Relaxed structures from a DFT study of these cases:
- Re (P63/mmc)
- pseudomorphic Re on Hf(0001)

They can include metastable forms and reference structures, such as a clean host or a free molecule. Learned potentials proposed many of the starting structures, and made any amorphous part.

Whole layers (Hf8Re, net moment 0.9 μB), relaxed in r2SCAN+rVV10 with the first 2 atoms held:
9
Lattice="3.1861 0 0 1.5931 2.7592 0 0 0 39.6" pbc="T T F"
Hf 0 0 2
Hf 3.186 1.839 4.513
Hf 0 0 7.073
Hf 3.186 1.839 9.575
Hf 4.778 2.758 12.078
Hf 3.183 1.838 14.631
Hf 4.775 2.757 17.065
Hf 3.181 1.837 19.834
Re 4.774 2.756 21.663

Whole layers (Hf8Re, net moment 0.9 μB), relaxed in r2SCAN+rVV10 with the first 2 atoms held:
9
Lattice="3.1861 0 0 1.5931 2.7592 0 0 0 39.6" pbc="T T F"
Hf 0 0 2
Hf 3.186 1.839 4.513
Hf 0 0 7.073
Hf 3.186 1.839 9.574
Hf 0 0 12.079
Hf 3.186 1.839 14.627
Hf 0 0 17.07
Hf 3.186 1.839 19.827
Re 1.593 0.92 21.665

Whole layers (Hf8Re), relaxed in PBEsol with the first 2 atoms held:
9
Lattice="3.1596 0 0 1.5798 2.7363 0 0 0 39.2705" pbc="T T F"
Hf 0 0 1.983
Hf 3.16 1.824 4.475
Hf 0 0 7.014
Hf 3.16 1.824 9.504
Hf 0 0 11.995
Hf 3.16 1.824 14.518
Hf 0 0 16.956
Hf 3.16 1.824 19.666
Re 1.58 0.912 21.505

Whole layers (Hf8Re), relaxed in rev-vdW-DF2 with the first 2 atoms held:
9
Lattice="3.1784 0 0 1.5892 2.7526 0 0 0 39.5042" pbc="T T F"
Hf 0 0 1.995
Hf 3.178 1.835 4.502
Hf 0 0 7.056
Hf 3.178 1.835 9.561
Hf 0 0 12.068
Hf 3.178 1.835 14.606
Hf 0 0 17.058
Hf 3.178 1.835 19.786
Re 1.589 0.917 21.635

Whole layers (Hf8Re, net moment 0.5 μB), relaxed in RPBE with the first 2 atoms held:
9
Lattice="3.2338 0 0 1.6169 2.8005 0 0 0 40.1928" pbc="T T F"
Hf 0 0 2.03
Hf 3.234 1.867 4.58
Hf 1.617 2.8 7.179
Hf 3.234 1.864 9.725
Hf 1.617 2.798 12.272
Hf 3.234 1.87 14.865
Hf 3.234 0.007 17.345
Hf 3.234 1.875 20.162
Re 1.617 0.942 22.015

Whole layers (Hf8Re2, net moment 0.9 μB), relaxed in r2SCAN+rVV10 with the first 2 atoms held:
10
Lattice="3.1861 0 0 1.5931 2.7592 0 0 0 39.6" pbc="T T F"
Hf 0 0 2
Hf 3.186 1.839 4.513
Hf 0.001 0 7.078
Hf 3.188 1.841 9.574
Hf 0.004 0.002 12.101
Hf 3.191 1.842 14.597
Hf 0.004 0.002 17.145
Hf 3.188 1.841 19.663
Re 1.594 0.921 21.968
Re 3.187 1.84 23.606

Whole layers (Hf8Re2, net moment 0.9 μB), relaxed in r2SCAN+rVV10 with the first 2 atoms held:
10
Lattice="3.1861 0 0 1.5931 2.7592 0 0 0 39.6" pbc="T T F"
Hf 0 0 2
Hf 3.186 1.839 4.513
Hf 0 0 7.075
Hf 3.186 1.839 9.571
Hf 0 0 12.095
Hf 3.186 1.839 14.593
Hf 0 0 17.13
Hf 3.186 1.839 19.651
Re 1.593 0.92 21.941
Re 0 0 23.618

Whole layers (Hf8Re2), relaxed in PBEsol with the first 2 atoms held:
10
Lattice="3.1596 0 0 1.5798 2.7363 0 0 0 39.2705" pbc="T T F"
Hf 0 0 1.983
Hf 3.16 1.824 4.475
Hf 0 0 7.013
Hf 3.16 1.824 9.503
Hf 0 0 12.006
Hf 3.16 1.824 14.495
Hf 0 0 17.013
Hf 3.16 1.824 19.531
Re 1.58 0.912 21.779
Re 0 0 23.5

Whole layers (Hf8Re2), relaxed in rev-vdW-DF2 with the first 2 atoms held:
10
Lattice="3.1784 0 0 1.5892 2.7526 0 0 0 39.5042" pbc="T T F"
Hf 0 0 1.995
Hf 3.178 1.835 4.502
Hf 0 0 7.056
Hf 3.178 1.835 9.562
Hf 0 0 12.081
Hf 3.178 1.835 14.584
Hf 0 0 17.12
Hf 3.178 1.835 19.65
Re 1.589 0.917 21.914
Re 0 0 23.639

Whole layers (Hf8Re2, net moment 0.5 μB), relaxed in RPBE with the first 2 atoms held:
10
Lattice="3.2338 0 0 1.6169 2.8005 0 0 0 40.1928" pbc="T T F"
Hf 0 0 2.03
Hf 3.234 1.867 4.58
Hf 1.617 2.8 7.182
Hf 3.234 1.867 9.722
Hf 1.617 2.8 12.29
Hf 3.234 1.866 14.831
Hf 1.617 2.799 17.415
Hf 3.234 1.865 19.976
Re 1.617 0.932 22.303
Re 1.617 2.799 23.978

Whole layers (Hf8Re3, net moment 0.9 μB), relaxed in r2SCAN+rVV10 with the first 2 atoms held:
11
Lattice="3.1861 0 0 1.5931 2.7592 0 0 0 39.6" pbc="T T F"
Hf 0 0 2
Hf 3.186 1.839 4.513
Hf 3.186 0 7.075
Hf 3.185 1.84 9.573
Hf 3.184 0.001 12.09
Hf 3.183 1.841 14.602
Hf 3.183 0.002 17.108
Hf 3.181 1.843 19.692
Re 1.587 0.923 21.792
Re 3.18 0.004 23.757
Re 1.586 0.924 25.445

Whole layers (Hf8Re3, net moment 0.9 μB), relaxed in r2SCAN+rVV10 with the first 2 atoms held:
11
Lattice="3.1861 0 0 1.5931 2.7592 0 0 0 39.6" pbc="T T F"
Hf 0 0 2
Hf 3.186 1.839 4.513
Hf 0 0 7.076
Hf 3.186 1.839 9.571
Hf 0 0 12.096
Hf 3.186 1.839 14.594
Hf 0 0 17.129
Hf 3.186 1.839 19.671
Re 1.593 0.92 21.808
Re 0 0 23.748
Re 3.186 1.84 25.443

Whole layers (Hf8Re3), relaxed in PBEsol with the first 2 atoms held:
11
Lattice="3.1596 0 0 1.5798 2.7363 0 0 0 39.2705" pbc="T T F"
Hf 0 0 1.983
Hf 3.16 1.824 4.475
Hf 0 0 7.013
Hf 3.159 1.824 9.502
Hf 3.159 0 12.002
Hf 3.159 1.824 14.498
Hf 0 0 16.989
Hf 3.161 1.823 19.548
Re 1.581 0.912 21.651
Re 1.581 2.736 23.615
Re 1.581 0.912 25.348

Whole layers (Hf8Re3), relaxed in rev-vdW-DF2 with the first 2 atoms held:
11
Lattice="3.1784 0 0 1.5892 2.7526 0 0 0 39.5042" pbc="T T F"
Hf 0 0 1.995
Hf 3.178 1.835 4.502
Hf 3.178 0 7.055
Hf 3.178 1.835 9.559
Hf 3.177 0.001 12.074
Hf 3.178 1.836 14.585
Hf 3.178 0.001 17.093
Hf 3.179 1.835 19.666
Re 1.59 0.917 21.777
Re 0 0 23.753
Re 1.589 0.918 25.49

Whole layers (Hf8Re3, net moment 0.5 μB), relaxed in RPBE with the first 2 atoms held:
11
Lattice="3.2338 0 0 1.6169 2.8005 0 0 0 40.1928" pbc="T T F"
Hf 0 0 2.03
Hf 3.234 1.867 4.58
Hf 1.617 2.8 7.181
Hf 3.235 1.866 9.723
Hf 1.619 2.8 12.284
Hf 3.236 1.866 14.84
Hf 1.62 2.799 17.388
Hf 3.237 1.865 20.019
Re 1.621 0.931 22.141
Re 1.621 2.798 24.127
Re 1.621 0.931 25.817

Whole layers (Hf8Re), relaxed in r2SCAN+rVV10 with the first 2 atoms held:
9
Lattice="3.1861 0 0 1.5931 2.7592 0 0 0 39.6" pbc="T T F"
Hf 0 0 2
Hf 3.186 1.839 4.513
Hf 0 0 7.077
Hf 3.186 1.84 9.568
Hf 0 0 12.096
Hf 3.186 1.84 14.584
Hf 0.001 0 17.171
Re 3.187 1.84 19.231
Hf 0.001 0 21.194

Whole layers (Hf8Re, net moment 1.9 μB), relaxed in r2SCAN+rVV10 with the first 2 atoms held:
9
Lattice="3.1861 0 0 1.5931 2.7592 0 0 0 39.6" pbc="T T F"
Hf 0 0 2
Hf 3.186 1.839 4.513
Hf 0 0 7.075
Hf 3.186 1.839 9.569
Hf 0 0 12.091
Hf 3.186 1.839 14.584
Hf 0 0 17.157
Re 3.186 1.839 19.202
Hf 1.593 0.92 21.168

Whole layers (Hf8Re), relaxed in PBEsol with the first 2 atoms held:
9
Lattice="3.1596 0 0 1.5798 2.7363 0 0 0 39.2705" pbc="T T F"
Hf 0 0 1.983
Hf 3.16 1.824 4.475
Hf 0 0 7.012
Hf 3.16 1.824 9.504
Hf 0 0 12
Hf 3.16 1.824 14.489
Hf 0 0 17.034
Re 3.16 1.824 19.085
Hf 1.58 0.912 21.056

Whole layers (Hf8Re), relaxed in rev-vdW-DF2 with the first 2 atoms held:
9
Lattice="3.1784 0 0 1.5892 2.7526 0 0 0 39.5042" pbc="T T F"
Hf 0 0 1.995
Hf 3.178 1.835 4.502
Hf 0 0 7.054
Hf 3.178 1.835 9.561
Hf 0 0 12.072
Hf 3.178 1.835 14.578
Hf 0 0 17.136
Re 3.178 1.835 19.198
Hf 1.589 0.917 21.183

Whole layers (Hf8Re, net moment 1.3 μB), relaxed in RPBE with the first 2 atoms held:
9
Lattice="3.2338 0 0 1.6169 2.8005 0 0 0 40.1928" pbc="T T F"
Hf 0 0 2.03
Hf 3.234 1.867 4.58
Hf 0 0 7.182
Hf 3.234 1.867 9.72
Hf 0 0 12.288
Hf 3.234 1.867 14.82
Hf 0 0 17.446
Re 3.234 1.867 19.514
Hf 1.617 0.933 21.503
